Relaxed surfaces of Mo2GaC (P63/mmc)

Miller indices refer to the conventional cell with roughly a = 3.0 Å, c = 13.1 Å. A slab's termination, or an adsorbate's site, needn't be the most stable one. Unless it was free, the lattice is the bulk crystal's, which may come from another functional.

A (0001) slab (2 C, 2 Ga and 4 Mo atoms), relaxed in RPBE with the first 4 atoms held:
8
Lattice="3.0832 0 0 -1.5416 2.6702 0 0 0 25.6946" pbc="T T F"
Ga 0 1.78 5.992
Mo 1.542 0.89 8.2
C 0 0 9.357
Mo 0 1.78 10.52
Ga 1.542 0.89 12.661
Mo 0 1.78 14.796
C 0 0 15.99
Mo 1.542 0.89 17.088

A (0001) slab with CO added as an adsorbate (9 C, 8 Ga, 16 Mo and 1 O atoms), relaxed in RPBE with the first 16 atoms held:
34
Lattice="6.1665 0 0 -3.0832 5.3403 0 0 0 25.6946" pbc="T T F"
Ga 0 1.78 5.992
Ga 3.083 1.78 5.992
Ga -1.542 4.45 5.992
Ga 1.542 4.45 5.992
Mo 1.542 0.89 8.2
Mo 4.625 0.89 8.2
Mo 0 3.56 8.2
Mo 3.083 3.56 8.2
C 0 0 9.357
C 3.083 0 9.357
C -1.542 2.67 9.357
C 1.542 2.67 9.357
Mo 0 1.78 10.52
Mo 3.083 1.78 10.52
Mo -1.542 4.45 10.52
Mo 1.542 4.45 10.52
Ga 1.541 0.891 12.677
Ga 4.625 0.893 12.67
Ga -0.002 3.56 12.67
Ga 3.084 3.56 12.67
Mo -0.003 1.783 14.822
Mo 3.085 1.782 14.822
Mo -1.542 4.449 14.821
Mo 1.541 4.451 14.8
C 0.004 0.003 16.007
C 3.079 0.003 16.007
C -1.542 2.671 16.016
C 1.541 2.666 16.008
Mo 4.624 0.881 17.098
Mo 0.007 3.566 17.098
Mo 3.075 3.566 17.098
Mo 1.541 0.891 17.176
C 1.544 0.882 19.198
O 1.546 0.876 20.365

A (0001) slab with CO added as an adsorbate (9 C, 8 Ga, 16 Mo and 1 O atoms), relaxed in RPBE with the first 16 atoms held:
34
Lattice="6.1665 0 0 -3.0832 5.3403 0 0 0 25.6946" pbc="T T F"
Ga 0 1.78 5.992
Ga 3.083 1.78 5.992
Ga -1.542 4.45 5.992
Ga 1.542 4.45 5.992
Mo 1.542 0.89 8.2
Mo 4.625 0.89 8.2
Mo 0 3.56 8.2
Mo 3.083 3.56 8.2
C 0 0 9.357
C 3.083 0 9.357
C -1.542 2.67 9.357
C 1.542 2.67 9.357
Mo 0 1.78 10.52
Mo 3.083 1.78 10.52
Mo -1.542 4.45 10.52
Mo 1.542 4.45 10.52
Ga 1.529 0.902 12.671
Ga 4.624 0.891 12.679
Ga 0.007 3.548 12.676
Ga 3.076 3.559 12.663
Mo 3.055 1.802 14.816
Mo -1.551 4.444 14.786
Mo 1.557 4.42 14.816
Mo 0.019 1.791 14.855
C 3.064 0.005 15.942
C 0.011 0.002 16.001
C 4.622 2.672 15.998
C 1.533 2.658 16.069
Mo 4.6 0.873 17.064
Mo 3.101 3.565 17.1
Mo 1.538 0.836 17.162
Mo -0.076 3.652 17.172
C -0.875 4.585 18.747
O 1.655 0.024 19.502
